Relaxed structures from a DFT study of these cases:
- MoCl5 adsorbed on a full inhibitor layer of butanethiol (bound by BuSH + OH* → C4H9S* + H2O; 4.1 per nm²) on amorphous WO3 with 4.1 OH per nm² (a model of tungsten's native oxide)
- the reaction MoCl5 → MoCl4* + Cl* at a full inhibitor layer of butanethiol (bound by BuSH + OH* → C4H9S* + H2O; 4.1 per nm²) on amorphous WO3 with 4.1 OH per nm² (a model of tungsten's native oxide)
- the reaction [C4H9S]* + MoCl5 → Cl* + [C4H9S]MoCl4 at a full inhibitor layer of butanethiol (bound by BuSH + OH* → C4H9S* + H2O; 4.1 per nm²) on amorphous WO3 with 4.1 OH per nm² (a model of tungsten's native oxide)
- MoCl5 adsorbed on a full inhibitor layer of butanethiol (bound by BuSH + OH* → C4H9S* + H2O; 4.1 per nm²), less one molecule per cell, on amorphous WO3 with 4.1 OH per nm² (a model of tungsten's native oxide)
- the reaction [C4H9S]* + MoCl5 → Cl* + [C4H9S]MoCl4 at a full inhibitor layer of butanethiol (bound by BuSH + OH* → C4H9S* + H2O; 4.1 per nm²), less one molecule per cell, on amorphous WO3 with 4.1 OH per nm² (a model of tungsten's native oxide)
- the reaction MoCl5 → MoCl4* + Cl* at a full inhibitor layer of butanethiol (bound by BuSH + OH* → C4H9S* + H2O; 4.1 per nm²), less one molecule per cell, on amorphous WO3 with 4.1 OH per nm² (a model of tungsten's native oxide)
- the reaction O-H* + MoCl5 → O-MoCl4* + HCl at a full inhibitor layer of butanethiol (bound by BuSH + OH* → C4H9S* + H2O; 4.1 per nm²), less one molecule per cell, on amorphous WO3 with 4.1 OH per nm² (a model of tungsten's native oxide)

They can include metastable forms and reference structures, such as a clean host or a free molecule. Learned potentials proposed many of the starting structures, and made any amorphous part.

A slab (C24Cl5H54MoO69S6W24, net moment 1 μB), relaxed in r2SCAN+rVV10 with the first 41 atoms held:
183
Lattice="13 0 0 -6.5 11.2583 0 0 0 30" pbc="T T F"
O 9.265 6.312 6
O 4.03 7.802 6.834
O 5.083 1.396 6.901
O 6.802 7.093 6.995
W 8.525 6.497 7.505
O 9.619 2.319 7.848
W 5.19 7.299 7.954
O -4.59 11.031 8.09
O 8.461 4.839 8.161
O -3.351 7.589 8.39
W 5.209 1.922 8.495
O -0.436 8.037 8.541
O 4.078 3.421 8.591
O 6.772 2.964 8.651
O 0 2.267 8.779
O 4.562 5.848 8.786
O 1.914 5.646 9.039
W 8.707 3.062 9.056
O 5.324 8.605 9.173
O 6.236 0.538 9.312
O -2.498 9.727 9.434
O 3.776 1.086 9.534
O 7.17 6.813 9.628
W -1.751 8.041 9.59
W 3.143 4.679 9.686
W -3.952 10.958 9.659
O -5.116 9.355 10.006
O -2.032 6.262 10.066
O 8.383 1.628 10.191
O 9.856 3.882 10.182
O 2.038 3.284 10.321
W 0.402 2.379 10.408
O 1.269 0.734 10.642
W 6.707 8.163 10.662
O -0.513 4.042 10.75
W 7.045 0.512 11.014
O 11.819 1.503 11.228
O 2.555 7.682 11.188
O 1.342 10.29 11.179
O 3.686 5.254 11.291
O -0.996 8.367 11.286
O 5.659 9.834 11.215
W -1.913 4.954 11.45
O 5.247 7.317 11.643
O 5.378 0.206 11.768
O -3.486 10.372 11.777
O 9.227 5.69 11.94
O 7.716 7.889 12.199
W 5.153 11.209 12.176
W 3.564 7.026 12.382
O 7.237 1.749 12.504
O -1.014 6.126 12.488
O 3.174 1.636 12.634
O 3.491 10.955 12.673
O 0.473 2.573 12.77
O 10.678 3.748 12.778
W 3.873 0.123 12.949
O -2.778 7.771 13.21
W -0.73 8.186 13.196
W 8.774 6.752 13.293
O 1.024 8.708 13.415
O 2.216 6.092 13.516
O 3.623 8.423 13.603
O 6.176 11.065 13.592
O -1.326 9.745 13.677
O 4.511 5.639 13.878
O 7.153 5.897 13.873
O 7.902 0.041 14.22
O 5.255 1.06 14.241
O 2.285 3.528 14.172
W 2.417 9.833 14.306
W 6.854 1.824 14.369
W 0.506 2.912 14.485
O 9.63 5.42 14.517
O -3.668 10.78 14.535
O 8.887 2.665 14.556
O 11.488 1.969 14.689
O 6.354 3.482 14.691
W 10.286 3.709 14.712
O -0.707 4.254 14.754
O 8.312 8.039 14.916
W 2.917 5.093 14.957
W 5.958 5.608 15.25
O 4.011 10.694 15.171
S -0.878 7.216 15.326
O 0.736 1.343 15.407
W -4.638 9.669 15.602
W 11.954 0.393 15.66
O 5.769 7.17 15.893
O 2.049 9.368 15.895
O 4.365 4.65 16.015
H 0.014 9.35 16.074
O 6.663 10.167 16.061
H -1.741 9.283 16.175
S 2.266 6.799 16.334
C -0.823 8.732 16.372
H 2.737 1.823 16.607
S 7.273 1.215 16.652
S 1.486 3.896 16.772
S 10.209 3.603 17.027
S 7.32 4.926 17.014
H 5.591 2.891 17.054
O -3.807 9.505 17.084
H -0.855 5.027 17.182
O 11.595 0.853 17.263
H 8.833 6.73 17.348
C 2.533 2.541 17.404
H 4.298 8.319 17.451
H 5.079 1.287 17.563
C 5.909 1.998 17.588
H 3.471 3.014 17.687
C -1.692 4.801 17.842
H 7.192 7.203 17.788
C -0.719 8.366 17.838
H 3.811 5.822 17.883
C 7.935 6.411 17.886
H -2.28 5.715 17.963
C 3.081 6.627 17.965
H 0.152 7.723 18.003
H -1.601 7.793 18.136
H 0.862 1.526 18.306
C 3.755 7.946 18.323
H 0.276 10.185 18.388
H -1.474 10.259 18.512
H -3.699 11.232 18.489
C 1.848 1.9 18.604
H 3.006 8.703 18.578
H 2.321 6.34 18.695
C -0.606 9.618 18.703
H 6.258 9.152 18.81
C 6.301 2.342 19.024
H 7.316 2.755 19.033
H -0.669 3.331 19.019
H 5.405 4.285 19.041
C 2.645 0.759 19.231
C -1.241 4.25 19.183
C 8.242 6.088 19.338
H 5.368 6.886 19.261
Cl 9.329 0.605 19.374
H 1.667 2.676 19.358
H 8.853 5.179 19.397
H 0.474 5.524 19.351
H 3.64 1.108 19.525
H -3.101 7.444 19.509
C 4.737 7.757 19.476
H 6.323 1.43 19.633
H 4.323 3.024 19.593
C 5.358 3.372 19.647
C 5.612 8.985 19.678
H -2.115 3.969 19.779
H 5.006 9.883 19.804
H 7.31 5.859 19.865
H -4.634 8.149 19.948
C -0.401 5.259 19.956
C -4.038 7.236 20.036
H -0.972 6.184 20.091
C -0.521 9.288 20.186
H -5.569 11.087 20.175
C 1.93 0.179 20.444
H 4.195 7.522 20.398
H 0.35 8.663 20.403
H -1.41 8.746 20.52
H 6.243 8.888 20.563
H -0.437 10.19 20.795
H -4.019 10.593 20.866
C 5.697 3.686 21.097
H 1.816 0.93 21.23
H 0.629 3.809 21.199
H 6.735 4.008 21.202
C 0.039 4.723 21.311
Mo 9.448 0.68 21.548
H 5.054 4.477 21.489
C -3.753 6.927 21.499
H -3.123 6.039 21.596
H 5.568 2.806 21.73
Cl 9.407 2.975 21.805
H -0.825 4.475 21.932
H 0.646 5.451 21.852
H 8.321 6.733 22.046
H -3.241 7.755 21.993
Cl 2.991 9.674 21.968
Cl 11.569 0.755 22.32
Cl 7.492 0.69 22.693

A slab (C24Cl5H54MoO69S6W24, net moment 1 μB), relaxed in r2SCAN+rVV10 with the first 41 atoms held:
183
Lattice="13 0 0 -6.5 11.2583 0 0 0 30" pbc="T T F"
O 9.265 6.312 6
O 4.03 7.802 6.834
O 5.083 1.396 6.901
O 6.802 7.093 6.995
W 8.525 6.497 7.505
O 9.619 2.319 7.848
W 5.19 7.299 7.954
O -4.59 11.031 8.09
O 8.461 4.839 8.161
O -3.351 7.589 8.39
W 5.209 1.922 8.495
O -0.436 8.037 8.541
O 4.078 3.421 8.591
O 6.772 2.964 8.651
O 0 2.267 8.779
O 4.562 5.848 8.786
O 1.914 5.646 9.039
W 8.707 3.062 9.056
O 5.324 8.605 9.173
O 6.236 0.538 9.312
O -2.498 9.727 9.434
O 3.776 1.086 9.534
O 7.17 6.813 9.628
W -1.751 8.041 9.59
W 3.143 4.679 9.686
W -3.952 10.958 9.659
O -5.116 9.355 10.006
O -2.032 6.262 10.066
O 8.383 1.628 10.191
O 9.856 3.882 10.182
O 2.038 3.284 10.321
W 0.402 2.379 10.408
O 1.269 0.734 10.642
W 6.707 8.163 10.662
O -0.513 4.042 10.75
W 7.045 0.512 11.014
O 11.819 1.503 11.228
O 2.555 7.682 11.188
O 1.342 10.29 11.179
O 3.686 5.254 11.291
O -0.996 8.367 11.286
O 5.66 9.834 11.214
W -1.911 4.954 11.452
O 5.246 7.318 11.644
O 5.38 0.206 11.771
O -3.484 10.37 11.777
O 9.23 5.693 11.941
O 7.718 7.89 12.197
W 5.151 11.209 12.175
W 3.564 7.027 12.383
O 7.24 1.75 12.504
O -1.012 6.128 12.488
O 3.173 1.636 12.636
O 3.488 10.955 12.67
O 0.474 2.57 12.775
O 10.68 3.75 12.779
W 3.871 0.123 12.951
O -2.776 7.773 13.215
W -0.73 8.189 13.195
W 8.775 6.754 13.294
O 1.025 8.713 13.403
O 2.215 6.094 13.521
O 3.62 8.423 13.605
O 6.17 11.064 13.594
O -1.326 9.747 13.68
O 4.51 5.638 13.874
O 7.152 5.9 13.866
O 7.901 0.045 14.215
O 5.256 1.064 14.24
O 2.287 3.523 14.18
W 2.411 9.832 14.304
W 6.856 1.825 14.368
W 0.507 2.905 14.491
O 9.632 5.423 14.519
O -3.668 10.781 14.54
O 8.898 2.663 14.55
O 11.491 1.97 14.692
O 6.362 3.486 14.691
W 10.29 3.713 14.714
O -0.703 4.253 14.756
O 8.308 8.044 14.915
W 2.919 5.092 14.957
W 5.96 5.605 15.245
O 4 10.695 15.174
S -0.86 7.217 15.323
O 0.734 1.334 15.413
W -4.649 9.673 15.602
W 11.946 0.391 15.664
O 5.768 7.166 15.891
O 2.029 9.362 15.888
O 4.369 4.644 16.008
H -0.031 9.384 16.059
O 6.647 10.16 16.059
H -1.779 9.24 16.215
S 2.293 6.799 16.345
C -0.832 8.729 16.378
H 2.842 1.901 16.542
S 7.285 1.222 16.648
S 1.483 3.892 16.776
S 10.217 3.606 17.031
S 7.332 4.937 17.006
H 5.623 2.917 17.058
H -0.872 5.065 17.145
O -3.83 9.504 17.089
O 11.589 0.85 17.267
C 2.577 2.561 17.372
H 8.786 6.787 17.361
H 4.371 8.278 17.487
H 5.101 1.32 17.576
C 5.937 2.022 17.593
H 3.483 3.069 17.698
C -1.689 4.824 17.823
H 7.134 7.189 17.833
C -0.665 8.353 17.835
H 3.854 5.83 17.891
C 7.908 6.422 17.902
H -2.294 5.726 17.952
C 3.108 6.621 17.974
H 0.229 7.733 17.958
H 1.002 1.328 18.182
H -1.518 7.75 18.16
H 3.2 0.086 18.281
C 3.754 7.953 18.329
H 0.293 10.197 18.366
C 1.932 1.798 18.521
H 2.988 8.722 18.47
H -1.449 10.208 18.582
H 2.353 6.319 18.704
C -0.552 9.593 18.714
H 6.259 9.077 18.872
C 6.347 2.365 19.023
H 7.366 2.765 19.019
H -0.588 3.397 18.982
C 2.865 0.734 19.093
H 5.507 4.332 19.065
C -1.191 4.295 19.155
H 0.442 5.676 19.234
H 1.648 2.505 19.31
C 8.25 6.081 19.342
Cl 9.296 0.584 19.358
H 8.906 5.203 19.372
H 3.762 1.205 19.505
H 5.229 6.922 19.512
H -3.187 7.552 19.498
H 6.364 1.455 19.635
H 4.385 3.101 19.597
C 4.63 7.839 19.575
C 5.431 3.413 19.659
C 5.552 9.042 19.707
H 4.992 9.978 19.68
H -2.037 3.984 19.777
H -5.194 10.66 19.781
C -0.371 5.347 19.891
H 7.338 5.796 19.876
H 8.253 8.116 20.036
H -0.993 6.231 20.069
C -4.08 7.25 20.057
C -0.378 9.241 20.185
C -4.295 11.144 20.168
H 0.534 8.658 20.347
H 4.004 7.735 20.469
H -3.618 10.364 20.523
H -1.219 8.645 20.55
H 6.12 9.024 20.639
H -0.311 10.136 20.805
H 1.909 0.492 21.028
C 5.779 3.693 21.113
H 0.862 3.991 21.051
H 6.834 3.951 21.228
C 0.195 4.842 21.21
Cl 12.001 1.257 21.327
Mo 9.738 0.905 21.462
H 5.183 4.517 21.511
H -2.997 6.077 21.526
C -3.707 6.908 21.492
H 5.596 2.815 21.736
H 0.76 5.622 21.724
H -0.602 4.507 21.877
H -3.25 7.758 22.002
Cl 9.588 3.086 22.09
H 8.411 6.61 22.066
Cl 7.638 0.688 22.378
Cl 3.745 10.264 22.592

A slab (C24H54O69S6W24), relaxed in r2SCAN+rVV10 with the first 41 atoms held:
177
Lattice="13 0 0 -6.5 11.2583 0 0 0 30" pbc="T T F"
O 9.265 6.312 6
O 4.03 7.802 6.834
O 5.083 1.396 6.901
O 6.802 7.093 6.995
W 8.525 6.497 7.505
O 9.619 2.319 7.848
W 5.19 7.299 7.954
O -4.59 11.031 8.09
O 8.461 4.839 8.161
O -3.351 7.589 8.39
W 5.209 1.922 8.495
O -0.436 8.037 8.541
O 4.078 3.421 8.591
O 6.772 2.964 8.651
O 0 2.267 8.779
O 4.562 5.848 8.786
O 1.914 5.646 9.039
W 8.707 3.062 9.056
O 5.324 8.605 9.173
O 6.236 0.538 9.312
O -2.498 9.727 9.434
O 3.776 1.086 9.534
O 7.17 6.813 9.628
W -1.751 8.041 9.59
W 3.143 4.679 9.686
W -3.952 10.958 9.659
O -5.116 9.355 10.006
O -2.032 6.262 10.066
O 8.383 1.628 10.191
O 9.856 3.882 10.182
O 2.038 3.284 10.321
W 0.402 2.379 10.408
O 1.269 0.734 10.642
W 6.707 8.163 10.662
O -0.513 4.042 10.75
W 7.045 0.512 11.014
O 11.819 1.503 11.228
O 2.555 7.682 11.188
O 1.342 10.29 11.179
O 3.686 5.254 11.291
O -0.996 8.367 11.286
O 5.667 9.834 11.215
W -1.912 4.955 11.45
O 5.243 7.316 11.642
O 5.379 0.192 11.764
O -3.485 10.369 11.771
O 9.225 5.695 11.951
O 7.709 7.883 12.205
W 5.158 11.208 12.176
W 3.563 7.022 12.38
O 7.216 1.769 12.494
O -1.018 6.129 12.488
O 3.166 1.645 12.59
O 3.494 10.946 12.658
O 0.473 2.566 12.791
O 10.684 3.749 12.775
W 3.866 0.139 12.936
O -2.783 7.778 13.22
W -0.74 8.192 13.196
W 8.774 6.755 13.304
O 1.019 8.699 13.381
O 2.222 6.072 13.519
O 3.614 8.413 13.605
O 6.171 11.061 13.6
O -1.33 9.748 13.69
O 4.519 5.623 13.882
O 7.157 5.905 13.91
O 7.885 0.038 14.16
O 5.228 1.094 14.217
O 2.294 3.497 14.209
W 2.396 9.829 14.283
W 6.842 1.83 14.366
O 8.888 2.669 14.518
W 0.505 2.897 14.507
O 9.637 5.426 14.522
O -3.693 10.81 14.513
O 11.48 1.962 14.688
W 10.282 3.707 14.706
O 6.375 3.482 14.763
O -0.709 4.241 14.772
O 8.318 8.071 14.931
W 2.923 5.081 14.96
O 3.978 10.687 15.164
W 5.946 5.62 15.272
S -0.855 7.198 15.32
O 0.72 1.333 15.44
W -4.663 9.712 15.594
W 11.919 0.385 15.667
O 5.713 7.188 15.885
O 1.986 9.367 15.861
O 4.367 4.64 16.024
H -0.052 9.353 16.106
O 6.623 10.16 16.063
H -1.803 9.207 16.22
S 2.316 6.816 16.322
C -0.86 8.693 16.397
S 7.327 1.092 16.575
H 2.906 1.965 16.603
S 1.482 3.92 16.792
S 10.155 3.569 17.013
S 7.289 5.028 17.097
O -3.833 9.592 17.081
H -0.926 5.011 17.204
O 11.552 0.842 17.266
H 5.85 2.869 17.315
C 2.579 2.606 17.426
H 8.656 6.958 17.401
H 4.239 8.437 17.57
C 6.211 1.936 17.747
H 3.459 3.121 17.819
C -1.78 4.786 17.841
H 5.35 1.277 17.886
H -2.377 5.698 17.934
H 3.928 5.948 17.881
C 7.792 6.567 17.946
H 6.983 7.294 17.852
C -0.725 8.304 17.856
C 3.106 6.661 17.964
H 0.141 7.646 17.987
H 0.999 1.307 18.101
H -1.607 7.738 18.174
H 3.223 0.156 18.43
C 3.604 8.043 18.369
H 0.311 10.103 18.392
C 1.871 1.82 18.518
H 2.761 8.735 18.464
H -1.431 10.195 18.586
H 2.365 6.268 18.664
C -0.565 9.542 18.734
H 7.88 2.703 18.847
C 6.943 2.178 19.059
H -0.778 3.333 19.053
C 2.794 0.812 19.191
C -1.353 4.253 19.198
H 5.644 9.703 19.182
H 1.486 2.52 19.269
H 0.352 5.538 19.363
H 8.907 5.504 19.449
C 8.145 6.29 19.396
H 7.221 1.215 19.505
H -3.521 7.975 19.532
H 5.847 3.946 19.577
H 5.201 7.258 19.577
H 3.63 1.342 19.658
C 4.399 8.001 19.67
H -2.238 3.975 19.784
H -5.248 10.672 19.767
H 7.267 5.897 19.92
C -0.524 5.275 19.966
C 4.994 9.366 19.994
C 6.123 2.996 20.05
H -1.102 6.198 20.084
C -4.355 7.546 20.1
H 7.855 8.303 20.082
H 4.211 10.119 20.108
C -0.426 9.194 20.209
C -4.431 11.229 20.229
H 5.185 2.481 20.277
H 0.44 8.549 20.381
H 3.758 7.661 20.491
H -1.31 8.665 20.577
H -3.757 10.507 20.697
H -0.3 10.091 20.82
H 5.581 9.344 20.915
H 1.642 0.595 21.018
H 7.829 3.771 21.142
H 0.52 3.856 21.231
C 6.886 3.256 21.343
C -0.085 4.761 21.329
C -3.93 7.269 21.535
H -3.113 6.542 21.569
H 7.125 2.319 21.85
H 0.508 5.505 21.865
H 6.309 3.873 22.035
H -0.949 4.512 21.95
H -3.588 8.178 22.035
H 8.241 6.86 22.117

A slab (C24Cl5H54MoO69S6W24, net moment 1 μB), relaxed in r2SCAN+rVV10 with the first 41 atoms held:
183
Lattice="13 0 0 -6.5 11.2583 0 0 0 30" pbc="T T F"
O 9.265 6.312 6
O 4.03 7.802 6.834
O 5.083 1.396 6.901
O 6.802 7.093 6.995
W 8.525 6.497 7.505
O 9.619 2.319 7.848
W 5.19 7.299 7.954
O -4.59 11.031 8.09
O 8.461 4.839 8.161
O -3.351 7.589 8.39
W 5.209 1.922 8.495
O -0.436 8.037 8.541
O 4.078 3.421 8.591
O 6.772 2.964 8.651
O 0 2.267 8.779
O 4.562 5.848 8.786
O 1.914 5.646 9.039
W 8.707 3.062 9.056
O 5.324 8.605 9.173
O 6.236 0.538 9.312
O -2.498 9.727 9.434
O 3.776 1.086 9.534
O 7.17 6.813 9.628
W -1.751 8.041 9.59
W 3.143 4.679 9.686
W -3.952 10.958 9.659
O -5.116 9.355 10.006
O -2.032 6.262 10.066
O 8.383 1.628 10.191
O 9.856 3.882 10.182
O 2.038 3.284 10.321
W 0.402 2.379 10.408
O 1.269 0.734 10.642
W 6.707 8.163 10.662
O -0.513 4.042 10.75
W 7.045 0.512 11.014
O 11.819 1.503 11.228
O 2.555 7.682 11.188
O 1.342 10.29 11.179
O 3.686 5.254 11.291
O -0.996 8.367 11.286
O 5.804 9.95 11.401
W -1.959 4.928 11.462
O 5.24 7.343 11.65
O 5.384 0.227 11.76
O -3.467 10.413 11.751
O 9.199 5.73 12.044
O 7.706 7.889 12.205
W 11.889 0.067 12.425
W 3.543 6.984 12.366
O -1.065 6.113 12.483
O 7.341 1.632 12.569
O 3.174 1.687 12.624
O 10.619 3.756 12.787
O 3.725 11.187 12.783
W 3.869 0.162 12.951
W -0.85 8.128 13.186
O -2.821 7.765 13.316
O 0.977 8.502 13.271
O 0.17 1.453 13.374
O 2.277 5.957 13.424
W 8.68 6.794 13.385
O 3.564 8.342 13.648
O -1.317 9.722 13.683
O 4.514 5.335 13.818
O 7.063 5.973 13.988
O 5.932 10.346 14.034
O 1.372 3.751 14.097
O 5.311 1.043 14.208
O 1.366 11.032 14.29
W 6.952 1.716 14.434
W 2.152 9.439 14.441
O -3.658 10.763 14.442
O 9.038 2.434 14.516
O 9.548 5.419 14.618
O 6.537 3.374 14.84
W 10.194 3.723 14.776
W 2.897 4.734 14.769
O -0.93 3.673 14.855
O -4.709 8.222 14.916
W 0.419 2.301 14.977
O 11.566 1.326 15.31
W 5.826 5.587 15.337
S -0.75 7.043 15.252
S 2.831 2.371 15.463
O 3.701 10.169 15.515
W -4.773 9.872 15.649
W 5.334 10.84 15.747
O 0.782 0.45 15.755
O 5.321 7.114 15.863
O 1.529 8.734 15.854
O 4.338 4.533 16.013
H -1.442 9.203 16.104
S 1.812 5.744 16.487
C -1.479 8.184 16.487
O 6.48 9.557 16.467
S 7.393 0.879 16.621
H -2.523 7.874 16.557
H 4.432 1.435 16.886
O -3.815 9.795 17.045
C 3.408 1.769 17.07
S 9.991 3.489 17.063
S 7.243 5.202 17.135
H 2.804 0.872 17.215
H -1.23 5.08 17.15
Cl 0.187 2.75 17.305
H -2.791 5.795 17.595
H 3.329 7.215 17.607
O 11.444 0.116 17.719
H 6.068 2.633 17.662
C -2.128 4.937 17.751
C -0.79 8.072 17.838
H 0.162 8.607 17.799
H 3.725 5.497 17.874
C 2.919 6.233 17.852
C 6.835 1.937 17.998
H -0.555 7.026 18.049
H 2.524 3.46 18.084
H 7.698 2.523 18.317
C 3.269 2.689 18.281
H 6.037 6.978 18.281
H 4.215 3.203 18.469
C 6.84 6.293 18.555
H 7.74 6.883 18.749
H 5.443 0.515 18.83
H -1.918 9.663 18.753
H -2.611 8.081 18.993
C -1.657 8.623 18.968
C 6.363 1.03 19.126
C 2.118 6.262 19.145
H 1.433 7.111 19.134
H 1.911 1.348 19.241
C -1.795 4.744 19.224
H 1.51 5.355 19.233
Cl 2.758 9.667 19.232
H 7.112 0.249 19.291
H -1.338 3.762 19.377
Mo 4.574 11.106 19.387
C 2.83 1.879 19.5
H -1.03 5.484 19.489
H 5.527 4.926 19.561
H 3.574 1.108 19.717
C 6.504 5.389 19.736
H 7.22 4.564 19.761
H 9.248 4.174 19.872
H 9.571 5.899 20
Cl 5.804 9.287 20.048
Cl 9.551 1.388 20.179
C 10.013 4.906 20.151
H 3.73 7.214 20.196
H 5.378 2.558 20.288
C 3.047 6.374 20.349
C -0.962 8.526 20.318
H -0.029 9.096 20.319
C 6.151 1.797 20.426
H 3.66 5.471 20.408
Cl -0.401 1.093 20.6
H 1.781 3.449 20.556
H -0.717 7.49 20.565
H 7.069 2.341 20.667
C 2.585 2.73 20.734
H 3.478 3.291 21.025
C 6.522 6.081 21.094
H 5.771 6.872 21.124
H -1.592 8.917 21.119
H 7.491 6.573 21.234
H 4.88 0.315 21.38
C 5.789 0.885 21.588
H 2.291 2.112 21.584
C -2.608 4.718 21.612
C 2.279 6.564 21.649
H 1.715 7.498 21.632
H 6.592 0.167 21.777
H 10.802 3.72 21.777
H 1.572 5.746 21.811
H -1.851 5.447 21.915
H 5.296 4.612 22.12
H 7.027 4.301 22.233
C 6.273 5.092 22.226
H 9.529 4.842 22.27
H 5.623 1.454 22.505
H 2.956 6.595 22.505
H 6.295 5.588 23.197

A slab (C24H54O69S6W24), relaxed in r2SCAN+rVV10 with the first 41 atoms held:
177
Lattice="13 0 0 -6.5 11.2583 0 0 0 30" pbc="T T F"
O 9.265 6.312 6
O 4.03 7.802 6.834
O 5.083 1.396 6.901
O 6.802 7.093 6.995
W 8.525 6.497 7.505
O 9.619 2.319 7.848
W 5.19 7.299 7.954
O -4.59 11.031 8.09
O 8.461 4.839 8.161
O -3.351 7.589 8.39
W 5.209 1.922 8.495
O -0.436 8.037 8.541
O 4.078 3.421 8.591
O 6.772 2.964 8.651
O 0 2.267 8.779
O 4.562 5.848 8.786
O 1.914 5.646 9.039
W 8.707 3.062 9.056
O 5.324 8.605 9.173
O 6.236 0.538 9.312
O -2.498 9.727 9.434
O 3.776 1.086 9.534
O 7.17 6.813 9.628
W -1.751 8.041 9.59
W 3.143 4.679 9.686
W -3.952 10.958 9.659
O -5.116 9.355 10.006
O -2.032 6.262 10.066
O 8.383 1.628 10.191
O 9.856 3.882 10.182
O 2.038 3.284 10.321
W 0.402 2.379 10.408
O 1.269 0.734 10.642
W 6.707 8.163 10.662
O -0.513 4.042 10.75
W 7.045 0.512 11.014
O 11.819 1.503 11.228
O 2.555 7.682 11.188
O 1.342 10.29 11.179
O 3.686 5.254 11.291
O -0.996 8.367 11.286
O 5.846 9.947 11.417
W -1.928 4.95 11.457
O 5.254 7.349 11.658
O -3.463 10.412 11.709
O 5.391 0.203 11.761
O 9.236 5.647 12.023
O 7.747 7.788 12.158
W 3.56 7.024 12.364
W 11.943 0.06 12.456
O 3.22 1.74 12.505
O -1.042 6.138 12.472
O 7.282 1.674 12.573
O 3.775 11.077 12.799
W 3.822 0.199 12.91
O 10.792 3.742 12.862
O 0.383 1.698 13.084
W -0.816 8.188 13.193
O 0.957 8.616 13.289
W 8.709 6.7 13.37
O -2.836 7.71 13.379
O 2.273 6.15 13.502
O 3.593 8.435 13.588
O -1.417 9.74 13.675
O 4.498 5.359 13.803
O 1.504 3.922 13.864
O 7.092 5.85 13.948
O 6.28 10.64 13.995
O 5.227 1.05 14.195
O -3.922 10.911 14.284
O 1.296 11.107 14.304
W 6.864 1.729 14.43
W 2.272 9.601 14.414
W 0.423 2.521 14.648
O 8.897 2.544 14.555
O 9.585 5.321 14.573
O 11.397 1.674 14.728
W 10.265 3.612 14.741
W 2.899 4.868 14.762
O 8.065 8.234 14.799
O 6.433 3.378 14.899
O -0.739 3.878 15.112
W 5.859 5.593 15.33
S -0.775 7.167 15.303
W -5.119 9.92 15.329
S 2.769 2.5 15.396
O 3.707 10.475 15.377
O 5.427 7.194 15.68
O 1.729 8.811 15.818
W 11.646 0.176 15.946
O 0.493 1.109 15.892
H -1.697 9.313 15.954
O 4.331 4.662 16.054
C -1.662 8.328 16.413
O 6.256 9.981 16.379
S 1.753 5.782 16.521
H -2.687 7.954 16.495
S 7.215 0.952 16.664
O -4.175 9.965 16.756
H 2.726 0.874 17.055
C 3.075 1.909 17.076
S 10.051 3.546 17.059
H 4.162 1.886 17.174
S 7.266 5.458 17.193
H -0.862 4.693 17.256
H 6.769 7.811 17.327
H 5.907 2.847 17.427
H 3.287 7.385 17.397
O 11.146 0.727 17.474
H -2.239 5.775 17.451
H 0.023 8.806 17.635
C -1.829 4.804 17.746
C 6.739 2.27 17.833
C 2.893 6.441 17.78
C -0.98 8.392 17.769
H 1.367 2.913 17.916
H 7.59 2.942 17.918
H 3.714 5.725 17.868
C 7.36 7.131 17.936
H 8.409 7.431 17.868
C 2.406 2.693 18.187
H -0.858 7.382 18.18
H 2.912 3.654 18.319
H -1.895 10.251 18.33
C -1.769 9.249 18.753
H -2.783 8.847 18.86
H 1.369 7.396 18.961
H 5.591 0.963 19.115
C 2.137 6.627 19.085
C 6.397 1.702 19.199
C -1.728 4.686 19.258
H 1.619 5.697 19.347
H 1.798 1.012 19.371
H 5.848 6.796 19.417
C 6.885 7.143 19.376
H 6.369 9.228 19.357
C 2.422 1.904 19.494
H -1.466 3.657 19.527
H 7.265 1.166 19.6
H 9.161 4.513 19.597
H -0.897 5.322 19.59
H 3.437 1.544 19.69
H 5.111 3.336 19.749
H -3.219 6.15 19.712
H 3.637 7.914 19.936
H -4.988 8.91 19.864
C 10 5.108 19.977
H 7.473 6.444 19.98
C 6.981 8.55 19.96
H -0.083 9.75 20.017
C -1.086 9.325 20.11
C 5.985 2.814 20.161
H 6.784 3.562 20.206
C 3.074 7.018 20.222
H 3.813 6.222 20.37
H 0.926 3.12 20.487
H -0.986 8.331 20.556
C 1.934 2.737 20.67
H 2.59 3.595 20.839
H -1.648 9.949 20.81
H 1.611 8.094 21.403
C 6.549 8.603 21.418
H 4.869 1.561 21.538
C 10.096 4.966 21.488
C 2.317 7.27 21.519
H 5.52 8.252 21.534
H 1.906 2.153 21.592
C 5.674 2.299 21.559
H 10.282 3.928 21.772
H 1.749 6.384 21.816
H 6.601 9.618 21.814
H -2.085 5.57 21.888
H 6.55 1.817 21.999
H 9.176 5.287 21.98
H 7.185 7.968 22.039
H 5.367 3.107 22.225
H 2.995 7.52 22.336
